Relaxed surfaces of Cs3Na2TlV2O8 (Pm)

Miller indices refer to the conventional cell with roughly a = 8.3 Å, b = 6.1 Å, c = 6.0 Å, beta = 95.0°. A slab's termination, or an adsorbate's site, needn't be the most stable one. Unless it was free, the lattice is the bulk crystal's, which may come from another functional.

A (10-1) slab (6 Cs, 4 Na, 16 O, 2 Tl and 4 V atoms), relaxed in r2SCAN with the first 9 atoms held:
32
Lattice="6.0907 0 0 0 9.7607 0 0 0 26.396" pbc="T T F"
O 3.045 7.402 11.365
Na 3.045 1.848 11.499
Tl 0 7.448 11.887
O 0 4.732 12.705
Cs 3.045 4.919 13.1
Cs 0 1.448 13.296
O 3.045 1.814 13.83
Cs 3.045 8.581 14.242
Na 0 4.633 15.016
Cs 0 8.164 8.338
O 3.045 8.133 8.7
Cs 3.045 5.225 9.186
Na 0 1.436 10.128
O 0 5.668 10.059
V 3.045 8.744 10.293
O 1.632 9.702 10.561
O 4.458 9.702 10.561
O 1.37 3.277 10.756
O 4.72 3.277 10.756
V 0 4.252 11.063
O 0 8.925 15.116
V 3.045 2.27 15.486
O 1.665 3.249 15.746
O 4.425 3.249 15.746
O 1.402 6.566 15.831
O 4.688 6.566 15.831
V 0 7.516 16.135
Na 3.045 5.083 16.414
O 3.045 0.873 16.476
Tl 0 1.006 16.964
O 0 8.114 17.728
Cs 3.045 8.277 18.145

A (10-1) slab (12 Cs, 8 Na, 32 O, 4 Tl and 8 V atoms), relaxed in r2SCAN with the first 18 atoms held:
64
Lattice="9.7607 0 0 0 12.1815 0 0 0 26.592" pbc="T T F"
Na 1.848 3.045 11.499
Na 1.848 9.136 11.499
Tl 7.448 0 11.887
Tl 7.448 6.091 11.887
O 4.732 0 12.705
O 4.732 6.091 12.705
Cs 4.919 3.045 13.1
Cs 4.919 9.136 13.1
Cs 1.448 0 13.296
Cs 1.448 6.091 13.296
O 1.814 3.045 13.83
O 1.814 9.136 13.83
Cs 8.581 3.045 14.242
Cs 8.581 9.136 14.242
Na 4.633 0 15.016
Na 4.633 6.091 15.016
O 8.898 0 15.21
O 8.898 6.091 15.21
Cs 8.167 0 8.332
O 8.307 2.883 8.914
O 8.307 9.298 8.914
Cs 5.372 3.179 9.14
Cs 5.372 9.002 9.14
O 5.687 0 10.066
Na 1.19 6.091 10.055
O 5.616 6.091 10.108
Na 1.401 0 10.182
V 8.764 2.995 10.529
V 8.764 9.186 10.529
O 3.285 1.372 10.765
O 3.233 4.71 10.786
O 3.233 7.472 10.786
O 3.285 10.81 10.765
O 9.71 1.593 10.936
O 9.708 4.392 10.925
O 9.708 7.79 10.925
O 9.71 10.588 10.936
V 4.263 0 11.048
V 4.2 6.091 11.068
O 7.323 3.005 11.487
O 7.323 9.176 11.487
V 2.26 3.068 15.483
V 2.26 9.114 15.483
O 3.151 1.635 15.804
O 3.325 4.397 15.84
O 3.325 7.785 15.84
O 3.151 10.546 15.804
O 6.573 1.404 15.953
O 6.573 10.778 15.953
O 6.502 4.715 16.124
O 6.502 7.466 16.124
V 7.523 0 16.241
Na 5.069 2.923 16.339
V 7.518 6.091 16.291
Na 5.069 9.259 16.339
O 0.869 3.159 16.473
O 0.869 9.022 16.473
Tl 1.132 0 16.921
Tl 0.833 6.091 16.965
O 8.121 0 17.84
O 8.15 6.091 17.877
Cs 8.319 2.938 18.146
Cs 4.362 6.091 18.059
Cs 8.319 9.243 18.146

A (110) slab (9 Cs, 6 Na, 24 O, 3 Tl and 6 V atoms), relaxed in r2SCAN with the first 18 atoms held:
48
Lattice="6.035 0 0 0.8319 10.2614 0 0 0 30.4395" pbc="T T F"
Cs 0.792 0.59 12.446
Cs 5.142 4.845 13.092
O 3.955 1.683 13.71
Cs 4.542 8.848 13.924
Na 2.26 3.414 14.147
O 1.48 8.417 14.242
O 2.197 5.708 14.518
O 0.358 2.355 14.928
V 4.736 1.984 15.202
V 1.399 7.039 15.258
O 5.789 6.633 15.558
O 3.955 3.32 15.931
O 4.698 0.593 16.228
Na 3.835 5.61 16.312
Tl 1.114 0.155 16.551
O 2.197 7.353 16.748
Cs 0.792 4.206 17.348
Cs 5.142 8.461 17.994
Cs 5.254 1.2 8.265
O 4.77 8.538 8.763
Cs 4.594 5.485 8.867
O 1.546 4.851 9.439
O 2.124 2.036 9.454
Na 3.122 9.985 9.465
O 1.198 9.083 9.978
V 5.587 8.68 10.243
V 1.36 3.371 10.264
O 5.706 3.028 10.428
O 4.831 9.99 11.063
O 5.526 7.207 11.151
Na 3.82 2.006 11.419
Tl 1.924 6.724 11.355
O 2.063 3.523 11.819
O 3.958 5.43 18.623
Cs 3.731 2.249 18.988
Na 2.239 7.095 19.029
O 2.3 9.498 19.21
O 0.665 1.958 19.594
O 6.369 6.043 19.928
V 0.598 0.33 20.228
V 4.688 5.695 20.155
O 5.848 10.064 20.349
O 3.894 7.041 20.897
Na 3.922 9.297 21.03
O 4.585 4.266 21.076
Tl 0.836 3.525 21.484
O 1.325 0.234 21.747
Cs 1.017 7.655 22.272

A (001) slab (6 Cs, 4 Na, 16 O, 2 Tl and 4 V atoms), relaxed in r2SCAN with the first 14 atoms held:
32
Lattice="6.0907 0 0 0 8.3001 0 0 0 26.8703" pbc="T T F"
Cs 3.045 1.426 11.341
O 3.045 4.451 11.501
V 3.045 6.161 11.592
Tl 0 4.166 11.941
O 1.66 6.71 12.45
O 4.431 6.71 12.45
Na 0 0.022 12.676
Na 3.045 7.684 14.195
O 1.38 0.98 14.476
O 4.711 0.98 14.476
Cs 3.045 3.61 14.494
V 0 1.542 15.317
Cs 0 6.264 15.365
O 0 3.265 15.452
Na 3.045 0.129 8.379
Cs 3.045 4.061 8.478
O 1.405 1.53 8.564
O 4.685 1.53 8.564
V 0 2.136 9.316
O 0 3.865 9.337
Cs 0 6.924 9.608
O 3.045 6.797 9.963
O 0 1.597 10.953
O 3.045 6.165 15.861
O 0 0.86 16.896
Cs 3.045 0.912 17.358
O 3.045 3.856 17.407
V 3.045 5.549 17.473
Tl 0 3.93 18.151
O 1.594 6.091 18.223
O 4.496 6.091 18.223
Na 0 7.546 18.501

A (010) slab (6 Cs, 4 Na, 16 O, 2 Tl and 4 V atoms), relaxed in r2SCAN with the first 14 atoms held:
32
Lattice="6.035 0 0 0.8319 8.2583 0 0 0 28.2811" pbc="T T F"
Na 3.835 0.232 12.615
O 5.789 1.504 12.615
V 1.399 2.009 12.615
O 1.48 3.72 12.615
Cs 4.542 4.256 12.615
Cs 1.624 6.746 12.615
O 2.197 1.377 14
O 4.787 6.874 14.281
Cs 5.142 1.529 15.66
Tl 1.946 3.959 15.66
O 5.53 4.504 15.66
V 5.568 6.231 15.66
O 1.19 6.693 15.66
Na 3.092 8.009 15.66
O 4.765 7.14 8.408
Cs 5.083 1.617 9.517
O 5.47 4.55 9.526
V 5.52 6.286 9.627
Tl 1.869 4.282 9.66
O 1.182 6.682 9.731
Na 3.056 7.851 9.71
O 4.746 6.804 11.073
O 2.184 1.365 11.212
O 2.276 1.495 17.124
O 4.807 6.851 17.093
Na 3.912 0.434 18.514
O 5.875 1.455 18.53
V 1.468 2.035 18.558
O 1.492 3.762 18.565
Cs 4.55 4.062 18.747
Cs 1.679 6.775 18.673
O 2.335 1.327 19.814
